Relaxed structures: Pnma SrNbO3(010) on P4mm PbTiO3(100)

1 cell of SrNbO3(010) on 2 of PbTiO3(100), with [100] along [011]; the film is strained by +2.9% and −3.0% in the plane and −0.2% along its normal. The learned potential PET-MAD placed the film on the substrate, for up to three pairs of terminations. DFT then relaxed up to 6 Å on each side of the interface, with the rest of the substrate held and the rest of the film rigid, and the same atoms of each slab alone.

The strained slab of Pnma SrNbO3(010) alone (6 Nb, 18 O and 6 Sr atoms), relaxed in r2SCAN+rVV10:
30
Lattice="3.8953 4.1329 0 -3.8953 4.1329 0 0 0 24" pbc="T T F"
O -1.573 2.447 6.897
O 1.586 2.466 6.898
Sr 0.005 0.497 6.964
Sr 0.006 4.397 6.972
O 0.007 6.532 8.48
Nb -1.946 2.461 8.816
Nb 1.96 2.457 8.816
O -1.999 4.524 8.818
O 2.014 4.524 8.848
O 0.007 2.524 9.229
O 2.272 2.423 10.825
O -2.263 2.467 10.824
Sr 0.007 0.421 10.875
Sr 0.019 4.546 10.886
O 0.004 2.585 12.539
Nb 1.95 2.442 12.842
Nb -1.941 2.452 12.841
O 2.077 4.511 12.801
O -2.067 4.511 12.868
O 0.004 6.437 13.157
Sr -0.008 0.31 14.925
O -1.681 2.427 14.852
O 1.687 2.465 14.852
Sr -0.015 4.516 14.941
O -1.953 4.495 16.719
O 1.94 4.495 16.739
O -0.006 6.561 16.678
Nb -1.92 2.417 16.77
Nb 1.903 2.425 16.772
O -0.006 2.426 17.134

The interface (6 Nb, 48 O, 10 Pb, 6 Sr and 10 Ti atoms), relaxed in r2SCAN+rVV10:
80
Lattice="3.8953 4.1329 0 -3.8953 4.1329 0 0 0 43.2" pbc="T T F"
O -1.95 2.581 6.806
O 1.945 2.581 6.806
Pb 0.01 3.959 6.818
Pb 0.01 8.092 6.818
Ti -1.944 2.214 8.654
Ti 1.952 2.214 8.654
O -0.002 2.579 8.686
O -1.954 4.572 8.667
O 1.941 4.572 8.667
O -0.002 6.712 8.686
O -1.951 2.558 10.658
O 1.944 2.558 10.658
Pb 0.008 4.118 10.682
Pb 0.008 8.251 10.682
Ti -1.948 2.231 12.592
Ti 1.948 2.231 12.592
O 0 2.542 12.592
O -1.948 4.576 12.592
O 1.948 4.576 12.592
O 0 6.676 12.592
Pb 0 0.016 14.54
O -1.948 2.542 14.54
O 1.948 2.542 14.54
Pb 0 4.149 14.54
Ti -1.948 2.231 16.487
Ti 1.948 2.231 16.487
O 0 2.542 16.487
O -1.948 4.576 16.487
O 1.948 4.576 16.487
O 0 6.676 16.487
Pb 0 0.016 18.435
O -1.948 2.542 18.435
O 1.948 2.542 18.435
Pb 0 4.149 18.435
Ti -1.955 2.233 20.386
Ti 1.939 2.233 20.388
O 0.001 2.554 20.381
O -1.946 4.584 20.39
O 1.951 4.585 20.391
O 0.001 6.689 20.383
O -1.93 2.534 22.315
O 1.964 2.532 22.315
Pb -0.043 4.162 22.322
Pb 3.853 4.157 22.321
Ti -2.033 2.389 24.28
Ti 1.862 2.402 24.287
O 0.019 2.451 24.272
O -1.914 4.487 24.31
O 1.933 4.488 24.297
O 0.02 6.593 24.267
Nb -1.922 4.47 26.294
Nb 1.975 4.47 26.293
O -1.927 2.401 26.408
O 1.977 2.397 26.42
O 0.027 0.346 26.522
O 0.029 4.468 26.766
Sr 0.024 2.377 28.22
Sr 0.023 6.563 28.209
O -2.119 4.432 28.453
O 2.176 4.467 28.454
O 0.027 4.631 30.183
O 1.843 2.402 30.412
Nb -1.913 4.469 30.386
Nb 1.969 4.462 30.385
O -1.79 2.402 30.467
O 0.027 0.21 30.735
Sr 0.041 2.337 32.376
O 1.675 4.444 32.414
O -1.638 4.521 32.414
Sr 0.049 6.489 32.355
O 0.026 0.188 34.078
O -1.795 2.4 34.39
O 1.849 2.4 34.446
Nb -1.909 4.468 34.43
Nb 1.96 4.463 34.427
O 0.026 4.607 34.725
Sr 0.02 6.692 36.242
Sr 0.018 2.275 36.275
O -2.253 4.44 36.398
O 2.301 4.48 36.398

The strained slab of Pnma SrNbO3(010) alone (6 Nb, 18 O and 6 Sr atoms), relaxed in r2SCAN+rVV10:
30
Lattice="3.8953 4.1329 0 -3.8953 4.1329 0 0 0 24" pbc="T T F"
O 0.024 0.328 6.893
O -1.921 2.398 7.23
O 1.969 2.398 7.247
Nb -1.957 4.465 7.231
Nb 2.005 4.471 7.232
O 0.025 4.471 7.348
Sr 0.024 2.433 9.032
Sr 0.022 6.513 9.015
O -2.186 4.442 9.141
O 2.239 4.47 9.141
O 0.027 4.563 10.837
O 1.882 2.393 11.132
Nb -1.92 4.46 11.146
Nb 1.973 4.453 11.146
O -1.83 2.393 11.181
O 0.026 0.231 11.444
Sr 0.04 2.333 13.121
Sr 0.048 6.485 13.1
O 1.674 4.441 13.159
O -1.639 4.517 13.159
O 0.025 0.184 14.824
O -1.796 2.396 15.135
O 1.848 2.397 15.191
Nb -1.91 4.465 15.175
Nb 1.959 4.46 15.172
O 0.025 4.603 15.47
Sr 0.017 2.272 17.02
Sr 0.019 6.688 16.987
O -2.254 4.436 17.144
O 2.3 4.477 17.144

The interface (6 Nb, 48 O, 10 Pb, 6 Sr and 10 Ti atoms), relaxed in r2SCAN+rVV10:
80
Lattice="3.8953 4.1329 0 -3.8953 4.1329 0 0 0 43.2" pbc="T T F"
O 0.003 2.51 6.794
O 0.003 6.643 6.794
O -1.947 4.601 6.904
O 1.948 4.601 6.904
Ti -1.95 2.236 6.983
Ti 1.945 2.236 6.983
Pb 0 0.076 8.647
Pb 0 4.209 8.647
O -1.948 2.512 8.792
O 1.948 2.512 8.792
Ti -1.954 2.227 10.778
Ti 1.941 2.227 10.778
O 0.001 2.549 10.755
O -1.949 4.594 10.758
O 1.946 4.594 10.758
O 0.001 6.682 10.755
Pb 0 0.016 12.691
O -1.948 2.542 12.691
O 1.948 2.542 12.691
Pb 0 4.149 12.691
Ti -1.948 2.231 14.639
Ti 1.948 2.231 14.639
O 0 2.542 14.639
O -1.948 4.576 14.639
O 1.948 4.576 14.639
O 0 6.676 14.639
Pb 0 0.016 16.587
O -1.948 2.542 16.587
O 1.948 2.542 16.587
Pb 0 4.149 16.587
Ti -1.948 2.231 18.534
Ti 1.948 2.231 18.534
O 0 2.542 18.534
O -1.948 4.576 18.534
O 1.948 4.576 18.534
O 0 6.676 18.534
Pb 0.001 0.015 20.378
Pb 0 4.143 20.379
O -1.923 2.551 20.498
O 1.924 2.55 20.498
Ti -1.958 2.3 22.436
Ti 1.961 2.302 22.436
O 0.002 6.763 22.416
O -1.901 4.596 22.527
O 1.904 4.595 22.523
O 0.001 2.534 22.559
Pb 0.003 0.177 24.183
Pb 0.002 4.318 24.197
O -2.086 2.518 24.434
O 2.089 2.525 24.434
O 0.002 2.463 26.302
Nb -1.94 2.441 26.429
Nb 1.944 2.438 26.428
O -1.951 4.515 26.523
O 1.955 4.514 26.54
O 0.002 6.58 26.732
Sr 0.001 0.385 28.351
O -1.697 2.448 28.442
O 1.705 2.42 28.442
Sr 0.002 4.513 28.354
O 0.004 6.664 30.162
Nb -1.947 2.437 30.434
Nb 1.955 2.444 30.435
O 1.874 4.508 30.43
O -1.867 4.508 30.478
O 0.003 2.361 30.743
Sr 0.025 0.334 32.398
Sr 0.017 4.448 32.419
O -2.245 2.423 32.457
O 2.233 2.499 32.458
O 0.002 2.299 34.122
O -1.819 4.511 34.434
Nb -1.959 2.442 34.471
Nb 1.962 2.447 34.473
O 1.825 4.511 34.489
O 0.002 6.718 34.769
Sr -0.004 0.537 36.285
Sr -0.006 4.387 36.318
O 1.619 2.418 36.442
O -1.618 2.458 36.442
